Relaxed structures from a DFT study of N on O's site in amorphous In-Ga oxide (In:Ga = 1:5)

They can include metastable forms and reference structures, such as a clean host or a free molecule. Learned potentials proposed many of the starting structures, and made any amorphous part.

A periodic cell (Ga60In12NO107, charge +1), relaxed in r2SCAN:
180
Lattice="13.1346 0 0 0 13.1346 0 0 0 13.1346" pbc="T T T"
O 9.449 1.81 0.227
O 6.618 9.617 0.155
Ga 0.667 6.372 0.295
O 1.035 12.553 0.43
Ga 10.5 7.51 0.631
Ga 2.109 9.363 0.551
O 9.348 9.035 0.7
O 11.629 10.948 0.694
O 7.698 4.584 0.928
O 8.656 11.562 1.038
O 4.56 7.331 1.139
O 1.834 7.6 1.134
Ga 3.149 2.092 1.219
Ga 0.052 3.329 1.217
O 6.878 0.718 1.359
In 6.398 2.963 1.546
O 0.237 5.133 1.567
O 3.464 0.329 1.792
In 5.443 9.106 1.816
Ga 5.198 12.824 1.83
Ga 10.122 2.168 1.858
O 10.047 6.263 1.945
O 1.506 2.447 1.97
O 4.359 3.227 1.951
Ga 1.971 12.345 1.969
O 11.651 8.237 2.082
O 2.177 10.457 2.102
O 11.823 2.67 2.205
Ga 8.24 12.87 2.244
Ga 8.571 10.117 2.264
Ga 11.697 10.073 2.335
Ga 8.724 5.096 2.352
O 5.302 11.075 2.431
Ga 3.206 7.153 2.508
O 7.361 8.812 2.787
O 9.616 0.726 2.962
O 9.478 3.555 2.957
O 2.674 5.458 3.004
O 10.132 10.48 3.244
Ga 10.903 7.177 3.393
O 4.299 8.398 3.444
O 1.314 0.01 3.482
Ga 3.87 4.113 3.544
O 7.805 11.586 3.538
O 6.705 3.053 3.611
O 12.914 10.391 3.581
O 5.557 0.184 3.668
O 7.795 5.866 3.737
Ga 1.442 9.724 3.668
Ga 1.322 1.96 3.773
In 0.759 5.455 3.783
O 1.701 7.883 3.924
O 11.881 5.841 4.139
Ga 6.06 11.571 4.111
In 11.196 3.812 4.16
Ga 7.912 7.688 4.17
O 2.968 2.704 4.352
O 0.205 3.435 4.389
O 4.991 5.226 4.376
O 9.681 8.08 4.378
Ga 6.657 4.654 4.587
Ga 9.913 0.699 4.839
In 6.289 1.51 5.09
Ga 4.992 8.642 5.133
Ga 10.019 10.375 5.088
O 11.235 1.926 5.208
Ga 1.492 12.521 5.248
O 5.095 10.517 5.324
O 1.808 10.614 5.269
O 8.375 1.544 5.529
O 6.661 7.905 5.495
O 1.138 1.313 5.604
Ga 2.068 7.517 5.737
O 9.862 12.212 5.676
O 9.911 4.429 5.837
O 1.27 5.861 5.861
O 3.241 13.071 5.904
Ga 3.155 1.889 6.046
O 11.515 9.57 5.972
O 6.333 12.647 6.136
Ga 12.853 2.397 6.156
O 3.802 7.779 6.196
O 8.581 9.982 6.24
O 13.036 12.044 6.195
O 7.204 4.136 6.303
Ga 0.163 10.168 6.341
O 4.9 2.4 6.354
Ga 8.775 3.11 6.43
Ga 4.6 11.972 6.47
O 9.302 7.258 6.925
O 1.055 8.54 6.871
In 8.137 11.908 6.954
O 12.411 3.98 7.087
Ga 10.828 8.296 7.083
O 3.95 5.238 7.218
Ga 10.176 5.647 7.189
Ga 0.128 5.609 7.299
O 11.775 6.695 7.312
O 2.18 2.806 7.433
In 7.597 8.419 7.398
In 5.662 4.06 7.748
O 12.586 1.512 7.834
Ga 12.787 12.814 7.816
Ga 4.407 7.042 7.858
O 9.448 2.393 7.992
O 5.569 8.641 7.997
Ga 2.671 4.436 8.187
O 4.353 11.432 8.203
O 0.088 10.226 8.324
O 6.578 2.115 8.459
O 5.885 6.09 8.614
O 10.397 9.29 8.639
O 1.306 12.879 8.612
In 11.357 3.024 8.746
Ga 1.485 8.915 8.704
O 7.371 10.555 8.72
O 3.527 0.798 8.792
Ga 1.806 1.555 8.766
O 10.037 4.875 8.84
O 1.226 5.39 8.814
O 2.882 7.517 8.835
O 8.446 12.897 8.767
Ga 5.549 10.202 8.919
O 11.426 12.204 8.894
Ga 8.203 1.565 9.057
Ga 11.716 10.416 9.315
Ga 2.856 12.058 9.31
Ga 5.009 1.672 9.364
O 8.113 7.542 9.355
O 2.502 10.165 9.704
N 4.716 3.536 9.759
O 3.347 4.06 9.873
Ga 6.786 6.528 10.117
O 0.65 7.927 10.118
Ga 9.585 8.35 10.053
Ga 8.229 11.559 10.087
O 12.207 4.324 10.229
O 1.097 2.271 10.28
Ga 1.989 6.587 10.283
Ga 10.776 5.441 10.441
O 10.997 1.778 10.506
Ga 11.175 13.104 10.506
O 10.957 7.251 10.561
O 5.101 10.156 10.693
O 5.423 0.644 10.807
O 8.28 1.815 10.878
O 7.143 4.909 11.016
Ga 0.58 3.866 11.142
Ga 3.432 9.376 11.102
O 11.628 9.935 11.096
O 9.781 12.074 11.059
O 2.623 12.588 11.089
O 8.722 9.523 11.216
O 3.261 7.539 11.431
Ga 12.562 8.364 11.413
Ga 5.514 3.94 11.472
O 12.658 12.674 11.489
O 7.234 11.905 11.574
Ga 9.788 2.503 11.712
O 6.27 7.449 11.677
O 9.875 4.376 11.778
O 1.234 5.546 11.761
Ga 4.01 0.281 11.914
In 1.095 0.907 11.955
In 7.039 0.776 12.238
Ga 5.817 10.897 12.245
Ga 8.3 5.169 12.417
O 4.544 5.042 12.477
Ga 4.636 6.809 12.508
Ga 7.782 8.417 12.478
O 0.726 9.655 12.499
O 3.031 1.713 12.575
O 0.165 2.804 12.622
O 8.926 6.902 12.576
In 9.886 10.759 12.648
O 6.1 2.619 12.663
Ga 13.053 11.316 12.706
O 12.202 7.217 12.84
O 3.661 9.863 12.874
O 5.088 12.411 13.063

A periodic cell (Ga60In12NO107, charge +1), relaxed in HSE06:
180
Lattice="13.1346 0 0 0 13.1346 0 0 0 13.1346" pbc="T T T"
O 6.608 9.607 0.146
O 9.464 1.814 0.223
Ga 0.664 6.369 0.295
O 1.028 12.564 0.443
Ga 2.096 9.368 0.549
Ga 10.493 7.508 0.633
O 9.353 9.035 0.701
O 11.607 10.95 0.701
O 7.7 4.574 0.925
O 8.666 11.55 1.041
O 4.543 7.353 1.129
O 1.827 7.603 1.128
Ga 3.143 2.077 1.232
Ga 0.057 3.319 1.219
O 6.867 0.707 1.343
In 6.384 2.971 1.54
O 0.255 5.119 1.557
O 3.467 0.318 1.801
In 5.464 9.091 1.823
Ga 5.196 12.805 1.823
Ga 10.125 2.162 1.855
O 10.042 6.255 1.939
O 1.507 2.442 1.98
O 4.351 3.221 1.951
Ga 1.965 12.349 1.977
O 11.633 8.235 2.086
O 2.168 10.465 2.099
O 11.823 2.665 2.195
Ga 8.231 12.864 2.229
Ga 8.721 5.089 2.346
Ga 8.576 10.112 2.267
Ga 11.677 10.066 2.337
O 5.306 11.059 2.425
Ga 3.197 7.169 2.51
O 7.373 8.8 2.78
O 9.492 3.558 2.945
O 9.594 0.728 2.957
O 2.669 5.475 3.016
O 10.121 10.451 3.271
Ga 10.9 7.159 3.385
O 4.333 8.376 3.444
O 1.318 0.017 3.492
Ga 3.856 4.116 3.536
O 7.797 11.579 3.519
O 6.704 3.042 3.595
O 12.906 10.399 3.561
O 5.568 0.171 3.661
O 7.775 5.853 3.72
Ga 1.431 9.744 3.665
Ga 1.317 1.961 3.782
In 0.76 5.428 3.784
O 1.729 7.918 3.92
O 11.89 5.821 4.106
Ga 6.058 11.559 4.1
In 11.193 3.809 4.151
Ga 7.915 7.67 4.16
O 2.958 2.712 4.357
O 0.195 3.43 4.381
O 4.987 5.201 4.373
O 9.68 8.028 4.388
Ga 6.65 4.636 4.578
Ga 9.892 0.714 4.831
In 6.29 1.5 5.074
Ga 4.999 8.64 5.136
Ga 10.025 10.406 5.113
O 11.224 1.929 5.185
O 5.092 10.52 5.317
O 1.788 10.632 5.264
Ga 1.486 12.534 5.259
O 8.364 1.568 5.521
O 6.676 7.925 5.489
O 1.129 1.322 5.609
Ga 2.074 7.532 5.728
O 9.832 12.233 5.675
O 9.916 4.429 5.837
O 1.262 5.884 5.842
O 3.24 13.078 5.91
Ga 3.166 1.893 6.043
O 11.516 9.584 5.981
O 6.335 12.641 6.136
Ga 12.828 2.383 6.154
O 3.809 7.776 6.197
O 13.045 12.052 6.221
O 4.915 2.392 6.335
O 7.197 4.147 6.301
O 8.598 9.992 6.27
Ga 8.765 3.125 6.43
Ga 0.167 10.179 6.356
Ga 4.601 11.975 6.465
O 9.311 7.26 6.944
O 1.075 8.558 6.868
In 8.125 11.909 6.965
O 12.424 3.972 7.086
Ga 10.833 8.298 7.081
O 3.956 5.234 7.233
Ga 10.19 5.651 7.178
Ga 0.134 5.604 7.283
O 11.785 6.696 7.283
O 2.211 2.791 7.449
In 7.606 8.413 7.389
In 5.663 4.061 7.748
O 12.528 1.509 7.817
Ga 12.796 12.831 7.834
Ga 4.409 7.043 7.861
O 9.436 2.42 7.994
O 5.587 8.643 7.995
Ga 2.677 4.432 8.193
O 4.351 11.423 8.193
O 0.095 10.219 8.331
O 6.583 2.123 8.467
O 5.882 6.091 8.617
O 10.418 9.275 8.645
O 1.323 12.906 8.607
In 11.353 3.025 8.741
Ga 1.491 8.914 8.704
O 7.364 10.588 8.734
O 3.563 0.787 8.811
Ga 1.867 1.56 8.799
O 10.066 4.881 8.828
O 1.234 5.396 8.798
O 2.882 7.515 8.836
O 8.454 12.912 8.758
Ga 5.552 10.202 8.917
O 11.454 12.198 8.919
Ga 8.209 1.576 9.055
Ga 11.725 10.409 9.32
Ga 2.857 12.052 9.307
Ga 5.032 1.678 9.381
O 8.109 7.557 9.352
O 2.512 10.163 9.697
N 4.72 3.537 9.754
O 3.365 4.027 9.862
Ga 6.789 6.536 10.112
O 0.653 7.94 10.131
Ga 9.591 8.348 10.053
Ga 8.223 11.593 10.087
O 12.205 4.305 10.235
O 1.111 2.267 10.29
Ga 1.98 6.595 10.284
Ga 10.782 5.433 10.438
O 10.978 1.771 10.496
Ga 11.172 13.1 10.519
O 10.947 7.238 10.574
O 5.102 10.159 10.69
O 5.417 0.659 10.835
O 8.279 1.806 10.879
O 7.142 4.923 11.016
Ga 0.576 3.858 11.15
Ga 3.435 9.373 11.096
O 11.621 9.926 11.093
O 9.781 12.06 11.058
O 2.616 12.597 11.078
O 8.728 9.507 11.226
O 3.268 7.537 11.416
Ga 12.569 8.376 11.43
Ga 5.519 3.952 11.467
O 12.646 12.687 11.517
O 7.231 11.924 11.576
Ga 9.784 2.502 11.709
O 6.269 7.447 11.671
O 9.862 4.372 11.763
O 1.227 5.544 11.753
Ga 4 0.266 11.921
In 1.093 0.904 11.961
In 7.03 0.792 12.237
Ga 5.826 10.896 12.238
Ga 8.299 5.169 12.417
O 4.551 5.052 12.47
Ga 4.633 6.817 12.505
Ga 7.779 8.412 12.472
O 0.699 9.67 12.52
O 3.023 1.688 12.594
O 0.177 2.797 12.626
O 8.913 6.899 12.596
In 9.878 10.75 12.646
O 6.112 2.636 12.662
Ga 13.039 11.332 12.735
O 12.203 7.224 12.847
O 3.63 9.864 12.856
O 5.07 12.389 13.062

A periodic cell (Ga60In12NO107, net moment 1 μB), relaxed in r2SCAN:
180
Lattice="13.1346 0 0 0 13.1346 0 0 0 13.1346" pbc="T T T"
O 9.409 1.799 0.183
O 6.627 9.575 0.159
Ga 0.592 6.508 0.39
O 1.034 12.621 0.441
Ga 2.161 9.439 0.542
Ga 10.472 7.547 0.675
O 9.359 9.065 0.71
O 11.649 10.935 0.69
O 7.713 4.586 0.911
O 8.68 11.562 1.049
Ga 0.076 3.359 1.127
Ga 3.173 2.121 1.183
O 4.577 7.341 1.158
O 1.828 7.706 1.179
O 6.873 0.7 1.367
In 6.425 2.946 1.54
O 0.169 5.166 1.572
O 3.48 0.367 1.811
Ga 10.126 2.171 1.796
Ga 5.196 12.81 1.839
O 1.536 2.505 1.94
O 4.388 3.239 1.945
In 5.546 9.057 1.876
O 9.991 6.317 1.993
Ga 1.978 12.4 1.971
O 11.831 2.664 2.07
O 2.267 10.534 2.097
O 11.657 8.232 2.167
Ga 8.232 12.866 2.241
Ga 8.61 10.122 2.27
Ga 11.737 10.068 2.337
Ga 8.699 5.106 2.363
O 5.375 11.057 2.428
Ga 3.194 7.216 2.521
O 7.459 8.79 2.844
O 9.602 0.744 2.93
O 9.484 3.553 2.905
O 2.707 5.482 2.924
O 10.167 10.452 3.261
Ga 10.92 7.144 3.444
O 1.315 0.049 3.493
Ga 3.873 4.143 3.521
O 4.381 8.373 3.47
O 12.989 10.5 3.503
O 6.701 3.058 3.615
In 0.753 5.344 3.637
O 7.841 11.59 3.565
O 5.561 0.168 3.679
Ga 1.333 1.971 3.736
Ga 1.501 9.802 3.653
O 7.774 5.87 3.762
O 1.789 7.985 3.877
O 11.879 5.768 4.115
Ga 6.085 11.563 4.129
In 11.153 3.79 4.166
O 2.947 2.753 4.348
O 0.168 3.373 4.306
Ga 7.965 7.68 4.265
O 4.964 5.193 4.47
O 9.753 7.994 4.542
Ga 6.648 4.646 4.614
Ga 9.851 0.73 4.804
In 6.254 1.508 5.105
O 11.223 1.886 5.123
Ga 10.073 10.512 5.095
Ga 4.987 8.632 5.183
O 5.084 10.514 5.326
O 1.833 10.648 5.281
Ga 1.499 12.545 5.268
O 8.333 1.556 5.52
O 6.669 7.943 5.53
O 1.166 1.343 5.628
O 1.235 5.866 5.592
Ga 2.07 7.495 5.668
O 9.838 12.276 5.698
O 9.796 4.405 5.8
O 11.527 9.635 5.937
O 3.252 13.105 5.89
Ga 3.099 1.953 6.058
Ga 12.801 2.339 6.105
O 6.338 12.617 6.133
O 3.796 7.71 6.199
O 13.039 12.038 6.192
O 4.86 2.409 6.349
O 7.136 4.117 6.345
O 8.684 9.952 6.265
Ga 0.192 10.149 6.364
Ga 8.704 3.092 6.48
Ga 4.58 11.976 6.458
Ga 10.589 8.311 6.814
O 1.086 8.51 6.834
O 12.309 3.944 6.909
Ga 13.076 5.65 6.905
O 11.592 6.727 6.94
O 9.102 7.186 6.952
In 8.124 11.863 6.983
Ga 10.078 5.629 7.15
O 3.806 5.22 7.388
O 2.212 2.844 7.532
In 7.525 8.413 7.476
In 5.523 4.043 7.714
O 12.515 1.479 7.777
Ga 12.781 12.8 7.818
Ga 4.353 7.01 7.903
O 9.458 2.386 8.003
O 5.503 8.627 7.995
O 4.333 11.405 8.178
O 6.631 1.899 8.304
Ga 2.358 4.581 8.274
O 0.121 10.173 8.316
O 0.952 5.715 8.361
O 5.887 6.074 8.589
O 10.386 9.201 8.551
O 1.328 12.852 8.553
In 11.421 3.032 8.726
Ga 1.485 8.801 8.705
O 7.343 10.501 8.704
O 3.58 0.722 8.769
Ga 1.889 1.504 8.769
O 10.145 4.878 8.818
O 8.498 12.798 8.802
Ga 5.506 10.186 8.913
O 11.44 12.142 8.894
Ga 8.245 1.479 9.039
O 2.924 7.523 8.96
Ga 11.705 10.326 9.235
Ga 5.116 1.516 9.302
Ga 2.832 11.998 9.305
O 8.101 7.528 9.416
N 5.005 3.362 9.729
O 2.496 10.131 9.683
Ga 9.633 8.302 10.018
O 2.438 4.66 10.147
Ga 6.78 6.47 10.112
Ga 8.226 11.455 10.131
O 1.113 2.187 10.232
O 12.34 4.267 10.216
O 0.711 7.909 10.189
Ga 10.926 5.393 10.425
O 10.971 1.741 10.462
Ga 2.055 6.528 10.45
Ga 11.174 13.063 10.493
O 11.003 7.209 10.553
O 5.104 10.112 10.683
O 5.455 0.534 10.794
O 8.247 1.797 10.85
Ga 0.859 3.969 11.049
O 7.178 4.881 11.026
O 11.602 9.888 11.03
Ga 3.423 9.341 11.075
O 9.761 12.086 11.096
O 2.618 12.573 11.075
O 8.754 9.514 11.176
Ga 12.549 8.333 11.387
Ga 5.552 3.889 11.471
O 3.29 7.546 11.534
O 12.652 12.684 11.502
O 7.212 11.818 11.606
Ga 9.772 2.485 11.663
O 9.92 4.359 11.745
O 6.277 7.415 11.666
Ga 4.018 0.252 11.894
In 1.101 0.94 11.928
O 1.048 5.733 11.936
In 7.055 0.712 12.235
Ga 5.736 10.841 12.283
Ga 8.358 5.17 12.402
Ga 7.774 8.407 12.418
O 3.08 1.706 12.548
O 0.357 2.894 12.548
O 4.583 5.013 12.455
Ga 4.672 6.784 12.543
O 0.768 9.717 12.504
O 8.934 6.917 12.591
In 9.915 10.749 12.646
O 6.111 2.562 12.668
Ga 13.085 11.352 12.725
O 3.704 9.925 12.827
O 12.133 7.361 12.914
O 5.081 12.405 13.08

A periodic cell (Ga60In12NO107, net moment 1 μB), relaxed in HSE06:
180
Lattice="13.1346 0 0 0 13.1346 0 0 0 13.1346" pbc="T T T"
O 6.619 9.572 0.149
O 9.423 1.807 0.182
Ga 0.59 6.5 0.39
O 1.032 12.633 0.449
Ga 2.14 9.44 0.549
Ga 10.469 7.549 0.679
O 9.363 9.067 0.71
O 11.634 10.944 0.703
O 7.722 4.577 0.911
Ga 0.082 3.346 1.123
O 4.567 7.356 1.147
O 8.685 11.555 1.05
Ga 3.172 2.11 1.192
O 1.82 7.703 1.178
O 6.863 0.692 1.353
In 6.417 2.952 1.538
O 0.18 5.152 1.567
O 3.483 0.359 1.817
Ga 10.14 2.161 1.796
Ga 5.194 12.796 1.833
O 1.543 2.504 1.947
O 4.386 3.233 1.946
In 5.546 9.055 1.868
O 11.847 2.627 2.048
O 9.985 6.316 1.986
Ga 1.973 12.408 1.977
O 2.243 10.543 2.097
O 11.637 8.236 2.171
Ga 8.223 12.86 2.228
Ga 8.607 10.119 2.273
Ga 11.715 10.068 2.345
Ga 8.705 5.098 2.359
O 5.363 11.047 2.426
Ga 3.191 7.225 2.52
O 7.452 8.784 2.825
O 9.579 0.746 2.928
O 9.518 3.56 2.894
O 2.698 5.494 2.933
O 10.15 10.44 3.28
Ga 10.906 7.139 3.44
O 1.318 0.056 3.5
Ga 3.857 4.144 3.512
O 4.409 8.351 3.463
O 12.97 10.49 3.506
O 7.822 11.583 3.542
O 6.712 3.045 3.601
In 0.744 5.326 3.627
O 5.57 0.16 3.673
Ga 1.325 1.975 3.74
O 7.763 5.855 3.749
Ga 1.487 9.819 3.655
O 1.818 8.017 3.878
O 11.872 5.759 4.09
Ga 6.076 11.554 4.119
In 11.146 3.794 4.184
Ga 7.95 7.668 4.24
O 0.153 3.372 4.292
O 2.935 2.76 4.352
O 4.966 5.168 4.457
O 9.729 7.976 4.525
Ga 6.644 4.628 4.602
Ga 9.834 0.731 4.799
In 6.256 1.496 5.093
O 11.209 1.885 5.111
Ga 10.06 10.506 5.113
Ga 4.989 8.629 5.177
O 5.073 10.515 5.317
O 1.814 10.665 5.278
Ga 1.494 12.556 5.276
O 8.325 1.567 5.518
O 6.678 7.959 5.521
O 1.158 1.353 5.629
O 1.216 5.894 5.563
Ga 2.072 7.509 5.662
O 9.807 12.278 5.687
O 9.787 4.406 5.808
O 3.248 13.111 5.898
O 11.519 9.639 5.953
Ga 3.106 1.956 6.055
Ga 12.78 2.319 6.103
O 6.336 12.607 6.13
O 3.801 7.71 6.199
O 13.045 12.045 6.216
O 4.873 2.403 6.33
O 7.126 4.12 6.341
O 8.673 9.968 6.29
Ga 0.192 10.159 6.375
Ga 8.691 3.097 6.485
Ga 4.577 11.974 6.456
O 1.1 8.527 6.831
O 12.304 3.932 6.891
Ga 13.076 5.634 6.88
O 11.601 6.718 6.928
Ga 10.623 8.313 6.859
O 9.128 7.208 6.971
In 8.113 11.871 6.989
Ga 10.081 5.637 7.144
O 3.813 5.215 7.393
O 2.243 2.832 7.546
In 7.535 8.42 7.461
In 5.519 4.043 7.705
O 12.483 1.478 7.771
Ga 12.795 12.813 7.837
Ga 4.356 7.01 7.903
O 9.449 2.406 8.008
O 5.524 8.626 8
O 4.333 11.394 8.172
O 6.642 1.881 8.309
Ga 2.36 4.582 8.27
O 0.946 5.695 8.331
O 0.123 10.16 8.323
O 1.347 12.867 8.55
O 5.878 6.07 8.598
O 10.408 9.2 8.572
In 11.415 3.035 8.72
Ga 1.49 8.793 8.707
O 7.337 10.528 8.72
O 3.608 0.712 8.788
Ga 1.934 1.504 8.791
O 10.164 4.883 8.806
O 8.521 12.802 8.794
O 2.915 7.508 8.948
Ga 5.51 10.184 8.917
O 11.474 12.143 8.921
Ga 8.255 1.479 9.04
Ga 5.14 1.511 9.311
Ga 11.72 10.329 9.255
Ga 2.835 11.989 9.305
O 8.1 7.545 9.409
N 5.037 3.362 9.721
O 2.505 10.123 9.681
Ga 9.634 8.303 10.026
O 2.421 4.67 10.139
Ga 6.785 6.482 10.104
Ga 8.232 11.476 10.13
O 1.135 2.182 10.239
O 12.335 4.252 10.215
O 0.716 7.907 10.198
Ga 10.928 5.387 10.42
O 10.958 1.739 10.456
Ga 2.062 6.53 10.459
Ga 11.177 13.066 10.509
O 10.994 7.198 10.562
O 5.099 10.129 10.686
O 5.452 0.555 10.822
O 8.253 1.787 10.851
Ga 0.858 3.969 11.045
O 7.184 4.9 11.028
O 11.602 9.875 11.037
Ga 3.423 9.35 11.085
O 9.774 12.066 11.094
O 2.616 12.576 11.067
O 8.757 9.507 11.187
Ga 12.55 8.329 11.395
Ga 5.569 3.903 11.47
O 3.308 7.549 11.514
O 12.646 12.698 11.528
O 7.221 11.845 11.602
Ga 9.772 2.486 11.663
O 9.911 4.358 11.732
O 6.282 7.418 11.662
Ga 4.011 0.238 11.9
In 1.103 0.942 11.932
O 1.05 5.733 11.937
In 7.05 0.733 12.233
Ga 5.763 10.852 12.271
O 4.591 5.025 12.438
Ga 8.361 5.175 12.405
Ga 7.774 8.406 12.417
O 0.376 2.892 12.545
Ga 4.676 6.793 12.538
O 0.744 9.729 12.524
O 3.078 1.684 12.564
O 8.927 6.918 12.604
O 6.13 2.583 12.67
In 9.911 10.745 12.652
O 3.673 9.919 12.83
Ga 13.074 11.367 12.751
O 12.133 7.359 12.921
O 5.069 12.385 13.078

A periodic cell (Ga60In12NO107, charge -1), relaxed in r2SCAN:
180
Lattice="13.1346 0 0 0 13.1346 0 0 0 13.1346" pbc="T T T"
O 6.584 9.6 0.114
O 9.42 1.797 0.19
Ga 0.521 6.556 0.425
Ga 2.172 9.437 0.517
O 1.01 12.623 0.455
Ga 10.418 7.565 0.679
O 9.317 9.07 0.727
O 11.636 10.934 0.708
O 7.706 4.559 0.86
O 8.663 11.577 1.026
O 4.534 7.336 1.129
Ga 3.125 2.129 1.196
Ga 0.065 3.402 1.172
O 1.797 7.727 1.203
O 6.847 0.725 1.315
In 6.335 3.001 1.435
O 0.159 5.205 1.628
O 3.456 0.379 1.809
Ga 10.113 2.16 1.81
In 5.461 9.091 1.809
Ga 5.18 12.835 1.797
O 4.327 3.265 1.944
O 1.503 2.515 1.978
O 9.998 6.286 1.96
Ga 1.96 12.407 1.982
O 11.812 2.694 2.104
O 2.248 10.534 2.084
O 11.629 8.237 2.188
Ga 8.207 12.892 2.204
Ga 8.701 5.073 2.3
Ga 8.574 10.147 2.269
Ga 11.704 10.07 2.358
O 5.315 11.081 2.389
Ga 3.171 7.209 2.516
O 7.365 8.828 2.78
O 9.605 0.719 2.924
O 9.465 3.541 2.911
O 2.669 5.496 2.98
O 10.134 10.475 3.268
Ga 10.866 7.149 3.44
O 4.346 8.386 3.449
O 1.309 0.066 3.51
O 6.684 3.042 3.528
Ga 3.847 4.15 3.544
O 12.97 10.486 3.522
O 7.796 11.6 3.509
O 5.557 0.181 3.642
Ga 1.487 9.792 3.642
In 0.721 5.415 3.734
O 7.758 5.846 3.677
Ga 1.329 1.994 3.781
O 1.744 7.969 3.904
In 11.166 3.775 4.13
Ga 7.889 7.663 4.131
Ga 6.05 11.569 4.09
O 11.829 5.797 4.151
O 2.939 2.767 4.383
O 0.161 3.406 4.352
O 4.979 5.197 4.444
O 9.642 8.066 4.408
Ga 6.653 4.612 4.546
Ga 9.886 0.653 4.808
In 6.284 1.504 5.069
O 11.234 1.863 5.126
Ga 10.01 10.33 5.109
Ga 4.998 8.626 5.161
O 5.072 10.508 5.289
O 1.83 10.657 5.263
Ga 1.51 12.563 5.28
O 8.372 1.536 5.485
O 6.664 7.862 5.468
O 1.171 1.366 5.664
O 1.259 5.873 5.702
Ga 2.075 7.506 5.694
O 9.831 12.178 5.67
O 9.907 4.375 5.818
O 11.542 9.535 5.948
O 3.261 13.113 5.888
Ga 3.128 1.977 6.106
Ga 12.792 2.347 6.141
O 6.335 12.608 6.1
O 3.807 7.71 6.18
O 13.035 12.046 6.182
O 4.903 2.428 6.298
O 7.207 4.101 6.261
O 8.581 9.929 6.26
Ga 0.193 10.167 6.335
Ga 8.767 3.071 6.446
Ga 4.584 11.969 6.451
O 9.354 7.183 6.946
O 1.113 8.547 6.854
O 12.409 3.944 7.039
In 8.115 11.852 6.976
Ga 10.882 8.232 7.063
Ga 0.237 5.535 7.211
Ga 10.283 5.575 7.162
O 11.848 6.645 7.211
In 7.613 8.295 7.377
O 3.865 5.224 7.452
O 2.297 2.832 7.617
In 5.648 4.054 7.691
O 12.486 1.449 7.782
Ga 12.787 12.781 7.826
Ga 4.377 7.013 7.877
O 5.589 8.628 7.894
O 9.49 2.373 7.987
O 4.323 11.336 8.145
O 6.658 1.872 8.241
O 0.111 10.215 8.295
O 6.003 6.126 8.481
O 1.32 5.54 8.623
O 10.456 9.224 8.623
O 1.331 12.834 8.556
Ga 2.895 4.311 8.742
Ga 1.525 8.886 8.701
O 7.363 10.543 8.719
O 3.603 0.671 8.751
Ga 1.904 1.471 8.797
In 11.435 2.995 8.776
O 10.139 4.841 8.835
O 8.559 12.811 8.778
Ga 5.553 10.151 8.864
O 11.447 12.158 8.926
Ga 8.246 1.482 9.007
O 3.015 7.656 8.989
Ga 5.098 1.624 9.236
Ga 11.756 10.37 9.309
Ga 2.868 12.012 9.308
O 8.142 7.536 9.37
N 4.707 3.442 9.554
O 2.455 10.186 9.739
Ga 9.631 8.318 10.05
Ga 6.797 6.488 10.061
O 0.659 7.944 10.099
Ga 8.213 11.503 10.116
O 1.091 2.193 10.238
O 12.327 4.273 10.232
Ga 10.897 5.381 10.439
Ga 1.935 6.5 10.354
O 10.983 1.749 10.511
O 2.493 4.658 10.548
Ga 11.154 13.072 10.52
O 10.989 7.198 10.57
O 5.096 10.072 10.629
O 5.428 0.617 10.737
O 8.259 1.786 10.828
O 7.128 4.869 10.93
Ga 3.436 9.259 11.018
Ga 0.816 3.999 11.12
O 11.616 9.892 11.08
O 9.746 12.082 11.109
O 2.605 12.626 11.068
O 8.742 9.509 11.195
Ga 5.396 3.877 11.281
Ga 12.541 8.297 11.378
O 3.197 7.497 11.544
O 12.634 12.676 11.52
O 6.227 7.429 11.599
O 7.159 11.846 11.564
Ga 9.749 2.495 11.674
O 9.87 4.369 11.743
Ga 4.007 0.331 11.851
In 1.075 0.947 11.935
O 0.807 5.854 11.908
In 7.006 0.74 12.185
Ga 5.679 10.856 12.229
Ga 8.265 5.169 12.336
Ga 7.71 8.411 12.391
O 4.72 4.99 12.517
Ga 4.62 6.757 12.507
O 0.772 9.715 12.499
O 3.036 1.738 12.559
O 6.041 2.584 12.561
O 0.324 2.91 12.593
O 8.854 6.916 12.581
In 9.904 10.737 12.655
Ga 13.072 11.338 12.738
O 3.723 9.887 12.789
O 12.074 7.443 12.951
O 5.039 12.433 13.032
